Relaxed structures: P4/nmm LiOH(001) on P4/nmm WO3(001)

5 cells of LiOH(001) on 2 of WO3(001), with [2-10] along [110]; the film is strained by −4.3% and −4.3% in the plane and +3.7% along its normal. The learned potential PET-MAD placed the film on the substrate, for up to three pairs of terminations. DFT then relaxed up to 6 Å on each side of the interface, with the rest of the substrate held and the rest of the film rigid, and the same atoms of each slab alone.

The interface (50 H, 50 Li, 122 O and 24 W atoms), relaxed in r2SCAN+rVV10:
246
Lattice="5.3025 5.3025 0 -5.3025 5.3025 0 0 0 60.48" pbc="T T F"
O 0 2.65 7.173
O 0 7.953 7.173
W 0.006 2.653 8.858
W 0.006 7.955 8.858
O -3.957 4.006 9.123
O -1.36 3.998 9.123
O 1.346 4.006 9.123
O 3.942 3.998 9.123
O -3.952 6.601 9.133
O -1.353 6.601 9.135
O 1.351 6.601 9.133
O 3.949 6.601 9.135
W -2.647 5.304 9.549
W 2.656 5.304 9.549
O -0.003 2.655 11.181
O -0.003 7.958 11.181
O -2.65 5.3 11.267
O 2.653 5.3 11.267
W 0 2.651 12.936
W 0 7.954 12.936
O -1.326 1.326 13.192
O 1.326 1.326 13.192
O -3.977 3.977 13.192
O -1.326 3.977 13.192
O 1.326 3.977 13.192
O 3.977 3.977 13.192
O -1.326 6.628 13.192
O 1.326 6.628 13.192
W -2.651 5.303 13.449
W 2.651 5.303 13.449
O 0 2.651 15.103
O 0 7.954 15.103
O -2.651 5.303 15.202
O 2.651 5.303 15.202
W 0 2.651 16.856
W 0 7.954 16.856
O -1.326 1.326 17.112
O 1.326 1.326 17.112
O -3.977 3.977 17.112
O -1.326 3.977 17.112
O 1.326 3.977 17.112
O 3.977 3.977 17.112
O -1.326 6.628 17.112
O 1.326 6.628 17.112
W -2.651 5.303 17.369
W 2.651 5.303 17.369
O 0 2.651 19.023
O 0 7.954 19.023
O -2.651 5.303 19.122
O 2.651 5.303 19.122
W 0 2.651 20.776
W 0 7.954 20.776
O -1.326 1.326 21.033
O 1.326 1.326 21.033
O -3.977 3.977 21.033
O -1.326 3.977 21.033
O 1.326 3.977 21.033
O 3.977 3.977 21.033
O -1.326 6.628 21.033
O 1.326 6.628 21.033
W -2.651 5.303 21.289
W 2.651 5.303 21.289
O 0 2.651 22.943
O 0 7.954 22.943
O -2.651 5.303 23.042
O 2.651 5.303 23.042
W 0 2.651 24.696
W 0 7.954 24.696
O -1.326 1.326 24.953
O 1.326 1.326 24.953
O -3.977 3.977 24.953
O -1.326 3.977 24.953
O 1.326 3.977 24.953
O 3.977 3.977 24.953
O -1.326 6.628 24.953
O 1.326 6.628 24.953
W -2.651 5.302 25.24
W 2.651 5.301 25.238
O 0.005 2.679 26.886
O -0.005 7.954 26.882
O -2.655 5.304 26.984
O 2.656 5.3 26.982
W -0.001 2.683 28.609
W 0.002 7.933 28.606
O -1.301 1.367 29.001
O 1.294 1.361 29.022
O -1.303 3.971 29.025
O 1.312 3.963 29.029
O -1.312 6.661 29.018
O 1.305 6.653 28.998
O -1.292 9.262 29.035
O 1.298 9.255 29.029
W -2.68 5.309 29.304
W 2.68 5.306 29.293
O -2.674 5.319 30.995
O 2.674 5.346 30.983
H 3.075 7.31 32.639
H 2.196 4.475 32.74
H -1.287 5.362 32.676
H -4.052 6.293 32.683
H -0.11 8.703 32.654
O 1.072 1.102 33.617
O -1.11 5.372 33.617
O 3.133 7.454 33.583
O -0.052 8.585 33.601
O 2.109 4.324 33.682
Li -0.545 1.644 34.425
Li 1.578 2.716 34.488
Li -1.629 3.75 34.454
Li -4.784 4.84 34.536
Li 0.484 4.845 34.489
Li -0.583 6.975 34.452
Li 1.543 8.013 34.45
Li 3.688 3.804 34.569
Li -2.667 5.884 34.594
Li 2.618 5.91 34.6
O -0.04 3.228 35.373
O -3.204 4.262 35.424
O 0.991 6.456 35.411
O -2.139 7.498 35.445
O 4.246 5.401 35.45
H -0.068 3.199 36.331
H -3.199 4.192 36.382
H 4.29 5.452 36.408
H 0.92 6.497 36.367
H -2.118 7.511 36.404
H 1.041 1.171 36.953
H -2.18 2.204 36.953
H 2.06 4.357 36.953
H -1.117 5.394 36.953
H -0.062 8.613 36.953
O 1.011 1.169 37.913
O -2.17 2.229 37.913
O 2.072 4.351 37.913
O -1.109 5.411 37.913
O -0.049 8.592 37.913
Li -0.58 1.698 38.815
Li 1.542 2.76 38.816
Li -1.64 3.821 38.816
Li 3.662 3.819 38.815
Li -4.821 4.881 38.816
Li 0.481 4.879 38.815
Li -2.701 5.94 38.815
Li 2.602 5.942 38.816
Li -0.579 7.003 38.816
Li 1.541 8.061 38.815
O -0.05 3.289 39.719
O -3.231 4.349 39.719
O 4.192 5.41 39.719
O 1.011 6.47 39.719
O -2.171 7.531 39.719
H -0.048 3.29 40.682
H -3.23 4.351 40.682
H 4.194 5.411 40.682
H 1.012 6.471 40.682
H -2.169 7.532 40.682
H 1.012 1.17 41.188
H -2.169 2.231 41.188
H 2.073 4.352 41.188
H -1.108 5.412 41.188
H -0.048 8.594 41.188
O 1.011 1.169 42.152
O -2.17 2.229 42.152
O 2.072 4.351 42.152
O -1.109 5.411 42.152
O -0.049 8.592 42.152
Li -0.58 1.698 43.053
Li 1.542 2.76 43.055
Li -1.64 3.821 43.055
Li 3.662 3.819 43.053
Li -4.821 4.881 43.055
Li 0.481 4.879 43.053
Li -2.701 5.94 43.053
Li 2.602 5.942 43.055
Li -0.579 7.003 43.055
Li 1.541 8.061 43.053
O -0.05 3.289 43.957
O -3.231 4.349 43.957
O 4.192 5.41 43.957
O 1.011 6.47 43.957
O -2.171 7.531 43.957
H -0.048 3.29 44.921
H -3.23 4.351 44.921
H 4.194 5.411 44.921
H 1.012 6.471 44.921
H -2.169 7.532 44.921
H 1.012 1.17 45.427
H -2.169 2.231 45.427
H 2.073 4.352 45.427
H -1.108 5.412 45.427
H -0.048 8.594 45.427
O 1.011 1.169 46.391
O -2.17 2.229 46.391
O 2.072 4.351 46.391
O -1.109 5.411 46.391
O -0.049 8.592 46.391
Li -0.58 1.698 47.292
Li 1.542 2.76 47.294
Li -1.64 3.821 47.294
Li 3.662 3.819 47.292
Li -4.821 4.881 47.294
Li 0.481 4.879 47.292
Li -2.701 5.94 47.292
Li 2.602 5.942 47.294
Li -0.579 7.003 47.294
Li 1.541 8.061 47.292
O -0.05 3.289 48.196
O -3.231 4.349 48.196
O 4.192 5.41 48.196
O 1.011 6.47 48.196
O -2.171 7.531 48.196
H -0.053 3.285 49.155
H -3.235 4.345 49.155
H 4.189 5.406 49.155
H 1.007 6.466 49.155
H -2.174 7.527 49.155
H 0.997 1.175 49.658
H -2.185 2.236 49.658
H 2.057 4.357 49.658
H -1.124 5.417 49.658
H -0.064 8.599 49.658
O 1.007 1.183 50.618
O -2.175 2.243 50.618
O 2.067 4.364 50.618
O -1.114 5.425 50.618
O -0.054 8.606 50.618
Li -0.587 1.711 51.519
Li 1.536 2.774 51.522
Li -1.645 3.834 51.522
Li 3.655 3.832 51.519
Li -4.827 4.895 51.522
Li 0.473 4.892 51.519
Li -2.708 5.953 51.519
Li 2.597 5.955 51.522
Li -0.585 7.016 51.522
Li 1.534 8.074 51.519
O -0.055 3.301 52.418
O -3.236 4.362 52.418
O 4.187 5.422 52.418
O 1.006 6.482 52.418
O -2.176 7.543 52.418
H -0.055 3.295 53.372
H -3.237 4.356 53.372
H 4.187 5.416 53.372
H 1.005 6.477 53.372
H -2.176 7.537 53.372

The strained slab of P4/nmm LiOH(001) alone (50 H, 50 Li and 50 O atoms), relaxed in r2SCAN+rVV10:
150
Lattice="5.3025 5.3025 0 -5.3025 5.3025 0 0 0 34.56" pbc="T T F"
H 1.01 1.174 6.938
H -2.175 2.235 6.939
H 2.067 4.36 6.938
H -1.114 5.413 6.939
H -0.052 8.598 6.937
O 1.008 1.176 7.894
O -2.175 2.237 7.895
O 2.067 4.359 7.894
O -1.114 5.417 7.895
O -0.053 8.6 7.893
Li -0.583 1.707 8.789
Li 1.538 2.767 8.79
Li -1.644 3.827 8.793
Li 3.659 3.829 8.788
Li -4.825 4.888 8.789
Li 0.477 4.888 8.791
Li -2.704 5.949 8.791
Li 2.598 5.949 8.793
Li -0.583 7.009 8.789
Li 1.537 8.07 8.79
O -0.052 3.297 9.695
O -3.234 4.359 9.696
O 4.19 5.419 9.695
O 1.007 6.48 9.696
O -2.173 7.54 9.694
H -0.058 3.292 10.655
H -3.243 4.355 10.655
H 4.185 5.414 10.654
H 0.998 6.477 10.655
H -2.179 7.538 10.654
H 1.004 1.172 11.18
H -2.179 2.231 11.18
H 2.064 4.354 11.18
H -1.118 5.412 11.18
H -0.057 8.595 11.18
O 1.01 1.175 12.14
O -2.172 2.235 12.14
O 2.07 4.356 12.14
O -1.111 5.417 12.14
O -0.051 8.598 12.14
Li -0.582 1.703 13.041
Li 1.54 2.766 13.043
Li -1.642 3.827 13.043
Li 3.66 3.825 13.041
Li -4.823 4.887 13.043
Li 0.479 4.885 13.041
Li -2.703 5.946 13.041
Li 2.6 5.948 13.043
Li -0.581 7.008 13.043
Li 1.539 8.066 13.041
O -0.052 3.294 13.945
O -3.233 4.355 13.945
O 4.19 5.415 13.945
O 1.009 6.476 13.945
O -2.173 7.536 13.945
H -0.05 3.296 14.909
H -3.232 4.356 14.909
H 4.192 5.417 14.909
H 1.01 6.477 14.909
H -2.171 7.537 14.909
H 1.01 1.176 15.415
H -2.171 2.236 15.415
H 2.071 4.357 15.415
H -1.111 5.418 15.415
H -0.05 8.599 15.415
O 1.01 1.175 16.379
O -2.172 2.235 16.379
O 2.07 4.356 16.379
O -1.111 5.417 16.379
O -0.051 8.598 16.379
Li -0.582 1.703 17.28
Li 1.54 2.766 17.282
Li -1.642 3.827 17.282
Li 3.66 3.825 17.28
Li -4.823 4.887 17.282
Li 0.479 4.885 17.28
Li -2.703 5.946 17.28
Li 2.6 5.948 17.282
Li -0.581 7.008 17.282
Li 1.539 8.066 17.28
O -0.052 3.294 18.184
O -3.233 4.355 18.184
O 4.19 5.415 18.184
O 1.009 6.476 18.184
O -2.173 7.536 18.184
H -0.05 3.296 19.148
H -3.232 4.356 19.148
H 4.192 5.417 19.148
H 1.01 6.477 19.148
H -2.171 7.537 19.148
H 1.01 1.176 19.654
H -2.171 2.236 19.654
H 2.071 4.357 19.654
H -1.111 5.418 19.654
H -0.05 8.599 19.654
O 1.01 1.175 20.617
O -2.172 2.235 20.617
O 2.07 4.356 20.617
O -1.111 5.417 20.617
O -0.051 8.598 20.617
Li -0.582 1.703 21.519
Li 1.54 2.766 21.52
Li -1.642 3.827 21.52
Li 3.66 3.825 21.519
Li -4.823 4.887 21.52
Li 0.479 4.885 21.519
Li -2.703 5.946 21.519
Li 2.6 5.948 21.52
Li -0.581 7.008 21.52
Li 1.539 8.066 21.519
O -0.052 3.294 22.423
O -3.233 4.355 22.423
O 4.19 5.415 22.423
O 1.009 6.476 22.423
O -2.173 7.536 22.423
H -0.055 3.29 23.382
H -3.237 4.351 23.382
H 4.187 5.411 23.382
H 1.005 6.472 23.382
H -2.176 7.532 23.382
H 0.995 1.181 23.885
H -2.187 2.241 23.885
H 2.055 4.362 23.885
H -1.126 5.423 23.885
H -0.066 8.604 23.885
O 1.005 1.188 24.844
O -2.177 2.249 24.844
O 2.065 4.37 24.844
O -1.116 5.43 24.844
O -0.056 8.612 24.844
Li -0.589 1.716 25.746
Li 1.534 2.78 25.748
Li -1.647 3.84 25.748
Li 3.653 3.837 25.746
Li -4.829 4.901 25.748
Li 0.471 4.898 25.746
Li -2.71 5.958 25.746
Li 2.595 5.961 25.748
Li -0.587 7.022 25.748
Li 1.532 8.079 25.746
O -0.057 3.307 26.644
O -3.238 4.367 26.644
O 4.185 5.428 26.644
O 1.004 6.488 26.644
O -2.178 7.549 26.644
H -0.057 3.301 27.599
H -3.239 4.361 27.599
H 4.185 5.422 27.599
H 1.003 6.482 27.599
H -2.178 7.543 27.599
